Relaxed surfaces of GaSi3Ni2 (P-4m2)

Miller indices refer to the conventional cell with roughly a = 3.8 Å, c = 5.4 Å. A slab's termination, or an adsorbate's site, needn't be the most stable one. Unless it was free, the lattice is the bulk crystal's, which may come from another functional.

A (101) slab (5 Ga, 10 Ni and 15 Si atoms), relaxed in r2SCAN with the first 10 atoms held:
30
Lattice="3.8281 0 0 0 6.6572 0 0 0 28.0735" pbc="T T F"
Si 0 0.027 11.688
Si 1.914 3.355 11.688
Ga 0 2.255 13.254
Si 1.914 5.583 13.254
Ni 0 6.644 13.999
Ni 1.914 3.422 14.074
Si 1.914 1.154 14.82
Si 0 4.483 14.82
Ga 0 0.053 16.386
Si 1.914 3.382 16.386
Ga 0 0.022 6.987
Si 1.914 3.349 7.115
Ni 0 4.419 7.748
Ni 1.914 1.179 7.861
Si 0 2.248 8.533
Si 1.914 5.572 8.52
Si 1.914 1.116 10.124
Ga 0 4.469 10.109
Ni 0 2.193 10.881
Ni 1.914 5.62 10.969
Ni 0 4.438 17.112
Ni 1.914 1.221 17.205
Si 1.914 5.605 17.949
Si 0 2.282 17.964
Si 1.914 1.178 19.541
Ga 0 4.499 19.516
Ni 0 2.242 20.283
Ni 1.914 5.665 20.299
Si 0 0.075 20.946
Si 1.914 3.386 20.918

A (100) slab (4 Ga, 8 Ni and 12 Si atoms), relaxed in r2SCAN with the first 12 atoms held:
24
Lattice="3.8281 0 0 0 5.4465 0 0 0 27.3783" pbc="T T F"
Ga 0 0 10.818
Ni 1.914 1.426 10.818
Si 0 2.723 10.818
Si 1.914 0 12.732
Si 1.914 2.723 12.732
Ni 0 4.02 12.732
Ga 0 0 14.646
Ni 1.914 1.426 14.646
Si 0 2.723 14.646
Si 1.914 0 16.56
Si 1.914 2.723 16.56
Ni 0 4.02 16.56
Ga 0 5.309 6.82
Ni 1.914 1.41 7.049
Si 0 2.731 6.986
Si 1.914 2.726 8.874
Ni 0 4.016 8.944
Si 1.914 5.419 8.856
Ni 1.914 1.421 18.4
Ga 0 5.432 18.542
Si 0 2.726 18.554
Si 1.914 0.077 20.419
Si 1.914 2.58 20.431
Ni 0 4.012 20.442

A (112) slab (6 Ga, 12 Ni and 18 Si atoms), relaxed in r2SCAN:
36
Lattice="5.4137 0 0 0 7.6794 0 0 0 23.6704" pbc="T T F"
Ga 0.143 3.891 6.859
Si 0.114 0.037 7.035
Si 2.589 0.037 7.025
Ni 4.09 1.893 7.012
Si 2.691 3.901 7.019
Ni 4.025 5.869 7.069
Si 0.006 1.957 8.895
Ga 2.692 1.98 8.893
Si 0 5.817 8.879
Si 2.686 5.791 8.898
Ni 1.364 7.678 9.02
Ni 1.326 3.933 9.053
Ni 4.052 5.763 10.772
Si 2.703 0.057 10.909
Ga 5.394 0.051 10.915
Ni 4.048 2.021 10.886
Si 2.699 3.89 10.89
Si 5.395 3.891 10.893
Si 2.688 1.972 12.778
Si 5.406 1.974 12.78
Ni 1.341 3.843 12.784
Ga 2.688 5.812 12.756
Si 5.41 5.807 12.762
Ni 1.345 0.101 12.898
Ni 4.033 1.931 14.617
Ni 4.071 5.865 14.65
Si 2.707 0.047 14.792
Si 5.393 0.072 14.773
Si 2.713 3.907 14.775
Ga 5.399 3.884 14.777
Si 2.821 5.827 16.635
Si 5.296 5.827 16.645
Ni 1.318 7.675 16.602
Si 5.398 1.963 16.651
Ni 1.383 3.971 16.658
Ga 2.85 1.972 16.811

A (201) slab (6 Ga, 12 Ni and 18 Si atoms), relaxed in r2SCAN with the first 14 atoms held:
36
Lattice="3.8281 0 0 0 11.5461 0 0 0 24.8147" pbc="T T F"
Si 1.914 0.665 10.602
Si 0 6.438 10.602
Ni 0 1.889 11.032
Si 1.914 3.235 11.504
Ga 0 9.008 11.504
Ni 1.914 10.353 11.977
Si 0 0.031 12.407
Si 1.914 5.804 12.407
Ni 0 7.027 12.837
Ga 0 2.6 13.31
Si 1.914 8.373 13.31
Ni 1.914 3.946 13.783
Si 0 5.169 14.213
Si 1.914 10.942 14.213
Si 1.914 2.09 7.162
Ni 0 3.327 7.467
Si 1.914 4.64 7.902
Ga 0 10.303 7.915
Ni 1.914 0.145 8.411
Si 0 1.377 8.717
Si 1.914 6.998 8.733
Ni 0 8.254 9.189
Si 1.914 9.619 9.635
Ga 0 3.913 9.71
Ni 1.914 5.205 10.258
Ni 0 0.621 14.58
Si 1.914 1.908 15.102
Ga 0 7.754 15.14
Ni 1.914 9.101 15.59
Si 1.914 4.522 16.039
Si 0 10.327 16.043
Ni 0 5.746 16.461
Si 1.914 7.039 16.789
Ga 0 1.107 17.025
Ni 1.914 2.609 17.252
Si 0 3.783 17.624
